Relaxed structures: P42/mnm CoF2(110) on P212121 KAs(001)

2 cells of CoF2(110) on 1 of KAs(001), with [001] along [100]; the film is strained by +1.3% and +0.7% in the plane and −0.4% along its normal. The learned potential PET-MAD placed the film on the substrate, for up to three pairs of terminations. DFT then relaxed up to 6 Å on each side of the interface, with the rest of the substrate held and the rest of the film rigid, and the same atoms of each slab alone.

The interface (16 As, 24 Co, 48 F and 16 K atoms), relaxed in r2SCAN+rVV10:
104
Lattice="6.4013 0 0 0 6.6334 0 0 0 56" pbc="T T F"
K 4.195 2.47 6.949
As 1.051 2.151 8.028
K 5.985 5.923 8.424
As 2.663 0.422 8.872
As 5.836 2.9 9.743
K 2.613 4.042 10.257
As 4.288 1.169 10.62
K 1.107 0.986 11.78
K 5.315 4.332 12.627
As 2.109 4.491 13.79
K 3.821 0.719 14.143
As 0.594 6.214 14.727
As 3.795 3.736 15.481
K 0.62 2.598 16.065
As 5.31 5.459 16.419
K 2.114 5.618 17.581
K 4.287 2.302 18.403
As 1.091 2.142 19.565
K 5.781 5.914 19.919
As 2.607 0.419 20.503
As 5.807 2.897 21.257
K 2.58 4.036 21.841
As 4.292 1.174 22.194
K 1.087 1.015 23.357
K 5.31 4.081 24.329
As 2.124 4.353 25.495
K 3.808 0.642 25.766
As 0.515 6.073 26.301
As 3.728 3.613 27.245
K 0.507 2.458 28.142
As 5.291 5.349 28.089
K 2.265 6.04 28.892
F 5.543 1.466 30.122
F 2.243 1.59 30.091
Co 5.503 4.9 31.04
F 0.674 3.544 31.177
F 0.798 6.078 31.218
F 3.796 6.086 31.188
Co 3.908 1.517 31.277
F 3.958 3.544 31.252
Co 0.688 1.492 31.4
Co 2.319 4.649 31.507
F 5.473 1.483 32.646
F 2.321 1.593 32.632
F 5.497 4.908 33.248
F 2.292 4.924 33.423
F 0.698 0.282 34.633
Co 2.301 1.578 34.632
Co 5.493 1.577 34.629
F 0.692 2.88 34.599
F 3.901 2.883 34.623
Co 0.665 4.901 34.621
Co 3.925 4.899 34.619
F 3.896 0.277 34.652
F 2.296 4.894 35.908
F 5.497 4.894 35.908
F 2.296 1.576 36.615
F 5.497 1.576 36.615
Co 0.696 1.577 37.893
Co 3.896 1.577 37.893
F 0.696 3.592 37.891
F 3.897 3.592 37.891
Co 2.296 4.893 37.893
Co 5.497 4.893 37.893
F 0.695 6.194 37.895
F 3.896 6.194 37.895
F 2.296 1.577 39.172
F 5.497 1.577 39.172
F 2.296 4.893 39.878
F 5.497 4.893 39.878
F 0.696 0.276 41.154
F 3.897 0.276 41.154
Co 2.296 1.577 41.157
Co 5.497 1.577 41.157
F 0.695 2.878 41.158
F 3.896 2.878 41.158
Co 0.696 4.893 41.157
Co 3.896 4.893 41.157
F 2.296 4.894 42.435
F 5.497 4.894 42.435
F 2.296 1.576 43.142
F 5.497 1.576 43.142
Co 0.697 1.575 44.389
Co 3.898 1.575 44.389
F 0.697 3.584 44.421
F 3.898 3.584 44.421
F 0.697 6.202 44.42
F 3.897 6.202 44.42
Co 2.296 4.893 44.463
Co 5.497 4.893 44.463
F 2.297 1.574 45.686
F 5.497 1.574 45.686
F 2.296 4.9 46.444
F 5.496 4.9 46.444
Co 2.3 1.579 47.643
Co 5.501 1.579 47.643
F 0.7 0.359 47.847
F 3.901 0.359 47.847
F 0.698 2.8 47.839
F 3.899 2.8 47.839
Co 0.7 4.895 47.871
Co 3.901 4.895 47.871
F 2.3 4.893 48.979
F 5.5 4.893 48.979

The strained slab of P42/mnm CoF2(110) alone (24 Co and 48 F atoms), relaxed in r2SCAN+rVV10:
72
Lattice="6.4013 0 0 0 6.6334 0 0 0 32" pbc="T T F"
F 2.305 1.514 6.56
F 5.505 1.513 6.56
Co 0.704 1.578 7.695
Co 3.905 1.578 7.696
F 0.704 3.652 7.72
F 3.905 3.653 7.721
F 0.704 6.115 7.721
F 3.905 6.115 7.721
Co 2.304 4.896 7.872
Co 5.505 4.896 7.872
F 2.303 1.575 9.091
F 5.505 1.574 9.091
F 2.302 4.875 9.836
F 5.503 4.875 9.835
F 0.702 0.254 11.093
F 3.902 0.254 11.094
Co 2.302 1.564 11.072
Co 5.503 1.564 11.072
F 0.702 2.871 11.102
F 3.902 2.871 11.102
Co 0.702 4.878 11.127
Co 3.903 4.878 11.127
F 2.302 4.879 12.383
F 5.503 4.879 12.383
F 2.302 1.561 13.09
F 5.503 1.561 13.09
Co 0.702 1.562 14.368
Co 3.902 1.562 14.368
F 0.702 3.577 14.366
F 3.903 3.577 14.366
Co 2.302 4.878 14.368
Co 5.503 4.878 14.368
F 0.701 6.179 14.37
F 3.902 6.179 14.37
F 2.302 1.562 15.646
F 5.503 1.562 15.646
F 2.302 4.878 16.353
F 5.503 4.878 16.353
F 0.702 0.261 17.629
F 3.903 0.261 17.629
Co 2.302 1.562 17.631
Co 5.503 1.562 17.631
F 0.701 2.863 17.633
F 3.902 2.863 17.633
Co 0.702 4.878 17.631
Co 3.902 4.878 17.631
F 2.302 4.879 18.91
F 5.503 4.879 18.91
F 2.302 1.561 19.616
F 5.503 1.561 19.616
Co 0.703 1.56 20.864
Co 3.904 1.56 20.864
F 0.703 3.569 20.896
F 3.904 3.569 20.896
Co 2.303 4.878 20.938
Co 5.503 4.878 20.938
F 0.703 6.187 20.895
F 3.904 6.187 20.895
F 2.303 1.559 22.161
F 5.504 1.559 22.161
F 2.302 4.885 22.919
F 5.502 4.885 22.919
Co 2.306 1.564 24.118
Co 5.507 1.564 24.118
F 0.706 0.344 24.322
F 3.907 0.344 24.322
F 0.704 2.785 24.313
F 3.905 2.785 24.313
Co 0.706 4.88 24.346
Co 3.907 4.88 24.346
F 2.306 4.878 25.453
F 5.506 4.878 25.453
